Relaxed structures: P63/mmc Ti2InN(0001) on P63/mmc Ti3AlC2(0001)

1 cell of Ti2InN(0001) on 1 of Ti3AlC2(0001), with [1-210] along [11-20]; the film is strained by +0.1% and +0.1% in the plane and +0.1% along its normal. The learned potential PET-MAD placed the film on the substrate, for up to three pairs of terminations. DFT then relaxed up to 6 Å on each side of the interface, with the rest of the substrate held and the rest of the film rigid, and the same atoms of each slab alone.

The interface (2 Al, 4 C, 2 In, 2 N and 10 Ti atoms), relaxed in r2SCAN+rVV10:
20
Lattice="3.0669 0 0 -1.5335 2.6561 0 0 0 44.8" pbc="T T F"
Al -1.53 2.655 7.226
Ti -0.001 1.77 9.465
C 1.533 0.884 10.553
Ti 3.065 0 11.834
C 0 1.771 13.122
Ti 1.534 0.885 14.201
Al 0 0 16.481
Ti 1.534 0.885 18.762
C 0 1.773 19.835
Ti 0 0.005 21.126
C 1.534 0.893 22.411
Ti 0.001 1.778 23.502
Ti 1.539 2.61 26.011
N 1.541 0.84 27.142
Ti 0.008 1.726 28.237
In 1.534 2.62 30.616
Ti 0.002 1.73 32.971
N 1.534 0.844 34.072
Ti 1.536 2.615 35.181
In 0.007 1.722 37.636

The strained slab of P63/mmc Ti2InN(0001) alone (2 In, 2 N and 4 Ti atoms), relaxed in r2SCAN+rVV10:
8
Lattice="3.0669 0 0 -1.5335 2.6561 0 0 0 25.6" pbc="T T F"
Ti 1.546 2.632 6.968
N 1.544 0.863 8.068
Ti 0.011 1.748 9.178
In 1.541 2.637 11.559
Ti 0.009 1.747 13.915
N 1.542 0.861 15.015
Ti 1.543 2.631 16.124
In 0.014 1.738 18.579

The interface (2 Al, 4 C, 2 In, 2 N and 10 Ti atoms), relaxed in r2SCAN+rVV10:
20
Lattice="3.0669 0 0 -1.5335 2.6561 0 0 0 43.2" pbc="T T F"
Ti 1.532 0.886 6.577
C 0 1.771 7.616
Ti 3.065 0.001 8.934
C 1.535 0.886 10.212
Ti 0 1.771 11.284
Al 0 0 13.565
Ti 0 1.771 15.845
C 1.534 0.885 16.924
Ti -1.532 2.655 18.209
C 0.002 1.769 19.497
Ti 1.538 0.883 20.575
Al -1.532 2.655 22.829
Ti 1.537 0.882 25.044
N 0.001 1.769 26.164
Ti -1.533 2.655 27.266
In 1.526 0.89 29.648
Ti 3.061 0 32.004
N -0.007 1.77 33.104
Ti 1.528 0.884 34.213
In 1.532 2.647 36.668

The interface (2 Al, 4 C, 2 In, 2 N and 10 Ti atoms), relaxed in r2SCAN+rVV10:
20
Lattice="3.0669 0 0 -1.5335 2.6561 0 0 0 43.2" pbc="T T F"
Al -1.53 2.655 6.567
Ti -0.001 1.77 8.806
C 1.533 0.884 9.894
Ti 3.065 0 11.175
C 0 1.771 12.463
Ti 1.534 0.885 13.542
Al 0 0 15.822
Ti 1.534 0.885 18.103
C -0.001 1.772 19.174
Ti 3.065 0.001 20.456
C 1.53 0.888 21.751
Ti -0.006 1.774 22.802
In 3.062 0.003 25.212
Ti -0.001 1.772 27.592
N 1.537 0.884 28.685
Ti -1.525 2.652 29.792
In 0.007 1.768 32.166
Ti -1.523 2.653 34.525
N 1.542 0.882 35.607
Ti 0.014 1.767 36.706

The strained slab of P63/mmc Ti2InN(0001) alone (2 In, 2 N and 4 Ti atoms), relaxed in r2SCAN+rVV10:
8
Lattice="3.0669 0 0 -1.5335 2.6561 0 0 0 25.6" pbc="T T F"
In 3.058 0.008 7.012
Ti 0.003 1.774 9.427
N 1.535 0.889 10.559
Ti -0.002 0.006 11.662
In 0.001 1.777 14.039
Ti 0.004 0.005 16.398
N 1.536 0.89 17.48
Ti 0.008 1.775 18.579
